Relaxed structures: Pm-3m ThTe(110) on R-3m CuAlO2(01-12)

3 cells of ThTe(110) on 4 of CuAlO2(01-12), with [1-10] along [2-1-10]; the film is strained by +4.1% and +1.8% in the plane and −2.5% along its normal. The learned potential PET-MAD placed the film on the substrate, for up to three pairs of terminations. DFT then relaxed up to 6 Å on each side of the interface, with the rest of the substrate held and the rest of the film rigid, and the same atoms of each slab alone.

The interface (32 Al, 32 Cu, 64 O, 15 Te and 15 Th atoms), relaxed in r2SCAN+rVV10:
158
Lattice="5.6686 0 0 0 11.7613 0 0 0 44.8" pbc="T T F"
O 1.416 2.818 7.112
O 4.25 2.818 7.112
O 1.416 8.699 7.112
O 4.25 8.699 7.112
Cu 1.417 1.032 7.6
Cu 4.252 1.032 7.6
Cu 1.417 6.912 7.6
Cu 4.252 6.912 7.6
Al 2.834 3.791 7.677
Al 5.668 3.791 7.677
Al 2.834 9.671 7.677
Al 5.668 9.671 7.677
O 1.416 5.087 8.022
O 4.251 5.087 8.022
O 1.416 10.967 8.022
O 4.251 10.967 8.022
O 2.833 3.541 9.51
O 5.668 3.541 9.51
O 2.833 9.421 9.51
O 5.668 9.421 9.51
Cu 0.001 1.752 9.982
Cu 2.835 1.752 9.982
Al 1.416 4.711 9.951
Al 4.25 4.711 9.951
Cu 0.001 7.633 9.982
Cu 2.835 7.633 9.982
Al 1.416 10.591 9.951
Al 4.25 10.591 9.951
O 0 5.853 10.459
O 2.834 5.853 10.459
O 0 11.734 10.459
O 2.834 11.734 10.459
O 1.417 4.255 11.807
O 4.251 4.255 11.807
O 1.417 10.135 11.807
O 4.251 10.135 11.807
Cu 1.417 2.466 12.317
Cu 4.252 2.466 12.317
Al 0 5.406 12.317
Al 2.834 5.406 12.317
Cu 1.417 8.346 12.317
Cu 4.252 8.346 12.317
Al 0 11.286 12.317
Al 2.834 11.286 12.317
O 1.417 0.677 12.835
O 4.252 0.677 12.835
O 1.417 6.558 12.835
O 4.252 6.558 12.835
O 0 4.937 14.157
O 2.834 4.937 14.157
O 0 10.818 14.157
O 2.834 10.818 14.157
Al 1.417 0.208 14.675
Al 4.252 0.208 14.675
Cu 0 3.148 14.675
Cu 2.834 3.148 14.675
Al 1.417 6.089 14.675
Al 4.252 6.089 14.675
Cu 0 9.029 14.675
Cu 2.834 9.029 14.675
O 0 1.36 15.193
O 2.834 1.36 15.193
O 0 7.241 15.193
O 2.834 7.241 15.193
O 1.417 5.62 16.514
O 4.252 5.62 16.514
O 1.417 11.501 16.514
O 4.252 11.501 16.514
Al 0 0.891 17.032
Al 2.834 0.891 17.032
Cu 1.417 3.832 17.032
Cu 4.252 3.832 17.032
Al 0 6.772 17.032
Al 2.834 6.772 17.032
Cu 1.417 9.712 17.032
Cu 4.252 9.712 17.032
O 1.417 2.043 17.55
O 4.252 2.043 17.55
O 1.417 7.924 17.55
O 4.252 7.924 17.55
O 0 0.422 18.872
O 2.834 0.422 18.872
O 0 6.303 18.872
O 2.834 6.303 18.872
Al 1.417 1.574 19.39
Al 4.252 1.574 19.39
Cu 0 4.515 19.39
Cu 2.834 4.515 19.39
Al 1.417 7.455 19.39
Al 4.252 7.455 19.39
Cu 0 10.395 19.39
Cu 2.834 10.395 19.39
O 0.003 2.734 19.907
O 2.832 2.734 19.906
O 2.836 8.606 19.92
O 5.667 8.606 19.92
O 1.417 1.113 21.203
O 4.252 1.092 21.213
O 1.417 6.973 21.24
O 4.252 6.966 21.25
Al 0.013 2.253 21.718
Al 2.821 2.253 21.718
Cu 1.417 5.186 21.731
Cu 4.251 5.181 21.705
Cu 4.251 11.039 21.737
Cu 1.417 11.08 21.695
Al 2.835 8.109 21.79
Al 5.668 8.109 21.79
O 1.417 9.316 22.243
O 1.417 3.429 22.34
O 4.252 3.408 22.253
O 4.251 9.251 22.304
O 0.016 1.714 23.508
O 2.818 1.714 23.508
O 0.081 7.685 23.653
O 2.754 7.685 23.653
Cu 0.023 11.69 23.937
Cu 2.811 11.69 23.937
Al 4.252 2.831 23.978
Al 1.417 8.934 24.06
Al 1.417 2.875 24.177
Al 4.252 8.652 24.202
O 2.872 9.997 24.662
O 5.631 9.997 24.662
O 2.92 3.633 24.947
O 5.584 3.633 24.946
Cu 3.064 6.261 25.127
Cu 5.439 6.261 25.127
Th 4.252 10.664 26.482
Th 4.252 3.946 26.812
Te 1.417 1.335 27.132
Te 1.417 5.573 27.287
Th 4.251 7.411 27.494
Te 1.417 9.236 27.477
Th 1.419 3.389 29.832
Te 4.251 1.508 29.913
Th 1.418 11.337 29.886
Te 4.251 5.304 29.975
Th 1.416 7.338 29.983
Te 4.251 9.435 29.991
Te 1.414 1.487 32.572
Th 4.248 3.447 32.572
Te 1.414 5.407 32.572
Th 4.248 7.367 32.572
Te 1.414 9.328 32.572
Th 4.248 11.288 32.572
Te 4.244 1.486 35.171
Th 1.418 3.454 35.23
Te 4.244 5.407 35.171
Th 1.418 7.375 35.23
Te 4.244 9.327 35.171
Th 1.418 11.295 35.23
Th 4.247 3.447 37.634
Th 4.247 7.368 37.634
Th 4.247 11.288 37.634
Te 1.417 1.492 37.953
Te 1.417 5.412 37.953
Te 1.417 9.333 37.953

The strained slab of Pm-3m ThTe(110) alone (15 Te and 15 Th atoms), relaxed in r2SCAN+rVV10:
30
Lattice="5.6686 0 0 0 11.7613 0 0 0 24" pbc="T T F"
Te 1.425 1.357 6.596
Te 1.425 5.277 6.596
Te 1.425 9.197 6.596
Th 4.256 3.317 6.851
Th 4.256 7.238 6.851
Th 4.256 11.158 6.851
Te 4.26 1.357 9.343
Th 1.425 3.316 9.282
Te 4.26 5.277 9.343
Th 1.425 7.237 9.282
Te 4.26 9.197 9.343
Th 1.425 11.157 9.282
Te 1.425 1.356 12.001
Th 4.259 3.316 12.001
Te 1.425 5.277 12.001
Th 4.259 7.237 12.001
Te 1.425 9.197 12.001
Th 4.259 11.157 12.001
Te 4.255 1.356 14.6
Te 4.255 5.276 14.6
Te 4.255 9.197 14.6
Th 1.429 3.324 14.659
Th 1.429 7.244 14.659
Th 1.429 11.164 14.659
Th 4.258 3.317 17.062
Th 4.258 7.237 17.062
Th 4.258 11.158 17.062
Te 1.427 1.361 17.382
Te 1.427 5.282 17.382
Te 1.427 9.202 17.382
